Relaxed structures: RbAuS2

In RbAuS2, a fraction x of the S atoms was replaced by Se. Every composition used one cell of 8 atoms with 4 of these sites, and the atoms and the lattice relaxed.

RbAuS2 (P4/mbm), relaxed in LDA (GPAW):
{"group": "P4/mbm", "cell": {"a": 7.485, "c": 3.524}, "sites": [["Au", "2d", 0, 0.5, 0], ["Rb", "2a", 0, 0, 0], ["S", "4h", 0.1475, 0.6475, 0.5]]}

RbAuS2 (P4/mbm), relaxed in WC (SIESTA):
{"group": "P4/mbm", "cell": {"a": 7.575, "c": 3.556}, "sites": [["Au", "2d", 0, 0.5, 0], ["Rb", "2a", 0, 0, 0], ["S", "4h", 0.1489, 0.6489, 0.5]]}

Rb2Au2SeS3 (Amm2), relaxed in PBEsol (our DFT code):
{"group": "Amm2", "cell": {"a": 3.579, "b": 11.061, "c": 10.818}, "sites": [["Au", "2a", 0, 0, 0.4995], ["Au", "2a", 0, 0, 0.9951], ["Rb", "4d", 0, 0.2394, 0.2506], ["S", "2b", 0.5, 0, 0.3564], ["S", "4e", 0.5, 0.1395, 0.9962], ["Se", "2b", 0.5, 0, 0.6553]]}

Rb2Au2SeS3 (Amm2), relaxed in LDA (GPAW):
{"group": "Amm2", "cell": {"a": 3.563, "b": 10.8, "c": 10.546}, "sites": [["Au", "2a", 0, 0, 0.4998], ["Au", "2a", 0, 0, 0.995], ["Rb", "4d", 0, 0.2394, 0.2503], ["S", "2b", 0.5, 0, 0.3526], ["S", "4e", 0.5, 0.1435, 0.9962], ["Se", "2b", 0.5, 0, 0.6598]]}

Rb2Au2SeS3 (Amm2), relaxed in WC (SIESTA):
{"group": "Amm2", "cell": {"a": 3.599, "b": 10.921, "c": 10.642}, "sites": [["Au", "2a", 0, 0, 0.501], ["Au", "2a", 0, 0, 0.9927], ["Rb", "4d", 0, 0.2387, 0.2498], ["S", "2b", 0.5, 0, 0.3526], ["S", "4e", 0.5, 0.145, 0.9948], ["Se", "2b", 0.5, 0, 0.6646]]}

RbAuSeS (Pmc21), relaxed in PBEsol (our DFT code):
{"group": "Pmc2_1", "cell": {"a": 3.623, "b": 7.81, "c": 7.765}, "sites": [["Au", "2a", 0, 0.244, 0.0053], ["Rb", "2a", 0, 0.2736, 0.499], ["S", "2b", 0.5, 0.3843, 0.1436], ["Se", "2b", 0.5, 0.0937, 0.8521]]}

RbAuSeS (Pmc21), relaxed in LDA (GPAW):
{"group": "Pmc2_1", "cell": {"a": 3.605, "b": 7.617, "c": 7.57}, "sites": [["Au", "2a", 0, 0.2421, 0.0051], ["Rb", "2a", 0, 0.2745, 0.5002], ["S", "2b", 0.5, 0.3866, 0.1471], ["Se", "2b", 0.5, 0.0879, 0.8475]]}

RbAuSeS (Pmc21), relaxed in WC (SIESTA):
{"group": "Pmc2_1", "cell": {"a": 3.646, "b": 7.69, "c": 7.633}, "sites": [["Au", "2a", 0, 0.2411, 0.0063], ["Rb", "2a", 0, 0.2742, 0.5007], ["S", "2b", 0.5, 0.3877, 0.1486], ["Se", "2b", 0.5, 0.0843, 0.8444]]}

Rb2Au2Se3S (Amm2), relaxed in PBEsol (our DFT code):
{"group": "Amm2", "cell": {"a": 3.668, "b": 10.968, "c": 11.231}, "sites": [["Au", "2a", 0, 0, 0.506], ["Au", "2a", 0, 0, 0.9993], ["Rb", "4d", 0, 0.2372, 0.2495], ["S", "2b", 0.5, 0, 0.1347], ["Se", "2b", 0.5, 0, 0.8519], ["Se", "4e", 0.5, 0.1513, 0.5046]]}

Rb2Au2Se3S (Amm2), relaxed in LDA (GPAW):
{"group": "Amm2", "cell": {"a": 3.649, "b": 10.673, "c": 10.96}, "sites": [["Au", "2a", 0, 0, 0.5075], ["Au", "2a", 0, 0, 0.9974], ["Rb", "4d", 0, 0.2361, 0.2505], ["S", "2b", 0.5, 0, 0.1365], ["Se", "2b", 0.5, 0, 0.8459], ["Se", "4e", 0.5, 0.1556, 0.5059]]}

Rb2Au2Se3S (Amm2), relaxed in WC (SIESTA):
{"group": "Amm2", "cell": {"a": 3.694, "b": 10.783, "c": 11.06}, "sites": [["Au", "2a", 0, 0, 0.0004], ["Au", "2a", 0, 0, 0.5061], ["Rb", "4d", 0, 0.2381, 0.2496], ["S", "2b", 0.5, 0, 0.1407], ["Se", "2b", 0.5, 0, 0.8457], ["Se", "4e", 0.5, 0.1582, 0.504]]}

RbAuSe2 (P4/mbm), relaxed in PBEsol (our DFT code):
{"group": "P4/mbm", "cell": {"a": 7.902, "c": 3.717}, "sites": [["Au", "2d", 0, 0.5, 0], ["Rb", "2a", 0, 0, 0], ["Se", "4h", 0.147, 0.647, 0.5]]}

RbAuSe2 (P4/mbm), relaxed in LDA (GPAW):
{"group": "P4/mbm", "cell": {"a": 7.7, "c": 3.697}, "sites": [["Au", "2d", 0, 0.5, 0], ["Rb", "2a", 0, 0, 0], ["Se", "4h", 0.151, 0.651, 0.5]]}

RbAuSe2 (P4/mbm), relaxed in WC (SIESTA):
{"group": "P4/mbm", "cell": {"a": 7.786, "c": 3.745}, "sites": [["Au", "2d", 0, 0.5, 0], ["Rb", "2a", 0, 0, 0], ["Se", "4h", 0.1533, 0.6533, 0.5]]}
